Relaxed structures from a DFT study of Ir(EtCp)(chd) adsorbed on Ir(111) precovered with 7.4 O per nm²

They can include metastable forms and reference structures, such as a clean host or a free molecule. Learned potentials proposed many of the starting structures, and made any amorphous part.

A slab (C13H17Ir151O12), relaxed in rev-vdW-DF2 with the first 100 atoms held:
193
Lattice="13.643 0 0 -6.8215 11.8152 0 0 0 32.5" pbc="T T F"
Ir 1.364 0.788 6
Ir 4.093 0.788 6
Ir 6.821 0.788 6
Ir 9.55 0.788 6
Ir 12.279 0.788 6
Ir 0 3.151 6
Ir 2.729 3.151 6
Ir 5.457 3.151 6
Ir 8.186 3.151 6
Ir 10.914 3.151 6
Ir -1.364 5.514 6
Ir 1.364 5.514 6
Ir 4.093 5.514 6
Ir 6.822 5.514 6
Ir 9.55 5.514 6
Ir -2.729 7.877 6
Ir 0 7.877 6
Ir 2.729 7.877 6
Ir 5.457 7.877 6
Ir 8.186 7.877 6
Ir -4.093 10.24 6
Ir -1.364 10.24 6
Ir 1.364 10.24 6
Ir 4.093 10.24 6
Ir 6.822 10.24 6
Ir 0 0 8.228
Ir 2.729 0 8.228
Ir 5.457 0 8.228
Ir 8.186 0 8.228
Ir 10.914 0 8.228
Ir -1.364 2.363 8.228
Ir 1.364 2.363 8.228
Ir 4.093 2.363 8.228
Ir 6.822 2.363 8.228
Ir 9.55 2.363 8.228
Ir -2.729 4.726 8.228
Ir 0 4.726 8.228
Ir 2.729 4.726 8.228
Ir 5.457 4.726 8.228
Ir 8.186 4.726 8.228
Ir -4.093 7.089 8.228
Ir -1.364 7.089 8.228
Ir 1.364 7.089 8.228
Ir 4.093 7.089 8.228
Ir 6.821 7.089 8.228
Ir -5.457 9.452 8.228
Ir -2.729 9.452 8.228
Ir 0 9.452 8.228
Ir 2.729 9.452 8.228
Ir 5.457 9.452 8.228
Ir 0 1.575 10.456
Ir 2.729 1.575 10.456
Ir 5.457 1.575 10.456
Ir 8.186 1.575 10.456
Ir 10.914 1.575 10.456
Ir -1.364 3.938 10.456
Ir 1.364 3.938 10.456
Ir 4.093 3.938 10.456
Ir 6.822 3.938 10.456
Ir 9.55 3.938 10.456
Ir -2.729 6.301 10.456
Ir 0 6.301 10.456
Ir 2.729 6.301 10.456
Ir 5.457 6.301 10.456
Ir 8.186 6.301 10.456
Ir -4.093 8.665 10.456
Ir -1.364 8.665 10.456
Ir 1.364 8.665 10.456
Ir 4.093 8.665 10.456
Ir 6.821 8.665 10.456
Ir -5.457 11.027 10.456
Ir -2.729 11.027 10.456
Ir 0 11.027 10.456
Ir 2.729 11.027 10.456
Ir 5.457 11.027 10.456
Ir 1.364 0.788 12.684
Ir 4.093 0.788 12.684
Ir 6.821 0.788 12.684
Ir 9.55 0.788 12.684
Ir 12.279 0.788 12.684
Ir 0 3.151 12.684
Ir 2.729 3.151 12.684
Ir 5.457 3.151 12.684
Ir 8.186 3.151 12.684
Ir 10.914 3.151 12.684
Ir -1.364 5.514 12.684
Ir 1.364 5.514 12.684
Ir 4.093 5.514 12.684
Ir 6.822 5.514 12.684
Ir 9.55 5.514 12.684
Ir -2.729 7.877 12.684
Ir 0 7.877 12.684
Ir 2.729 7.877 12.684
Ir 5.457 7.877 12.684
Ir 8.186 7.877 12.684
Ir -4.093 10.24 12.684
Ir -1.364 10.24 12.684
Ir 1.364 10.24 12.684
Ir 4.093 10.24 12.684
Ir 6.822 10.24 12.684
Ir 5.464 0.002 14.869
Ir 8.186 0.003 14.938
Ir 10.913 0.003 14.863
Ir 13.63 0.002 14.909
Ir 12.277 2.349 14.92
Ir 1.372 2.372 14.919
Ir 4.081 2.356 14.899
Ir 6.828 2.368 14.941
Ir 9.553 2.369 14.872
Ir -2.727 4.727 14.918
Ir -0.01 4.727 14.868
Ir 2.714 4.74 14.922
Ir 5.461 4.718 14.896
Ir 8.19 4.741 14.9
Ir -1.362 7.098 14.924
Ir 1.357 7.093 14.865
Ir 4.081 7.088 14.935
Ir 6.819 7.092 14.865
Ir 9.539 7.082 14.901
Ir 0 9.44 14.914
Ir 5.459 9.435 14.918
Ir -5.447 9.467 14.916
Ir -2.736 9.454 14.925
Ir 2.727 9.472 14.898
Ir -4.08 11.811 14.89
Ir 5.467 1.597 17.109
Ir 10.915 1.572 17.13
Ir -1.445 3.937 17.132
Ir 4.078 3.932 17.065
Ir 9.606 3.988 17.149
Ir -2.705 6.212 17.137
Ir -0.008 6.301 17.132
Ir 5.431 6.29 17.116
Ir 1.363 8.666 17.127
Ir 6.826 8.677 17.103
Ir -5.459 11.022 17.095
Ir 0.033 11.011 17.113
Ir 5.476 11.011 17.099
Ir -0.091 1.505 17.171
Ir 8.117 1.529 17.206
Ir 2.736 1.623 17.171
Ir 1.394 3.932 17.189
Ir 6.754 3.924 17.164
Ir 2.772 6.269 17.198
Ir 8.194 6.297 17.206
Ir -1.266 8.617 17.172
Ir 4.187 8.617 17.189
Ir -4.122 8.734 17.182
Ir -2.74 10.999 17.197
Ir 2.692 11.014 17.195
O 1.335 0.729 18.447
O -0.083 3.159 18.407
O 8.241 3.189 18.403
O -2.717 7.795 18.393
O 2.707 7.902 18.434
O 4.156 10.249 18.433
O 4.15 0.829 18.452
O 9.582 0.823 18.457
O 1.318 5.544 18.456
O 6.729 5.519 18.46
O 8.125 7.941 18.476
O -1.273 10.244 18.462
H 5.238 2.86 19.78
H -3.88 11.01 20.026
H 6.158 0.522 20.085
H 2.188 1.705 20.479
C 5.746 2.624 20.721
H 7.337 4.051 20.749
H -2.978 8.803 20.765
C 6.232 1.28 20.867
C -3.966 10.709 21.081
H -4.967 10.245 21.177
H -1.886 10.105 21.278
C 6.47 3.781 21.38
H 5.81 4.661 21.387
C -2.89 9.679 21.422
C 2.491 1.449 21.491
C 2.868 0.129 21.927
C 6.635 0.939 22.201
Ir 4.591 1.582 22.216
H -2.972 9.329 22.463
H 0.068 11.727 22.468
C 2.551 2.342 22.611
H 2.303 3.4 22.601
C 6.913 3.411 22.813
H 8.011 3.497 22.918
C 6.498 1.994 23.165
C 3.183 0.223 23.328
H 6.476 4.106 23.546
C 3.01 1.583 23.745
H -3.305 11.221 23.961
H 6.614 1.712 24.216
H 3.164 1.968 24.749
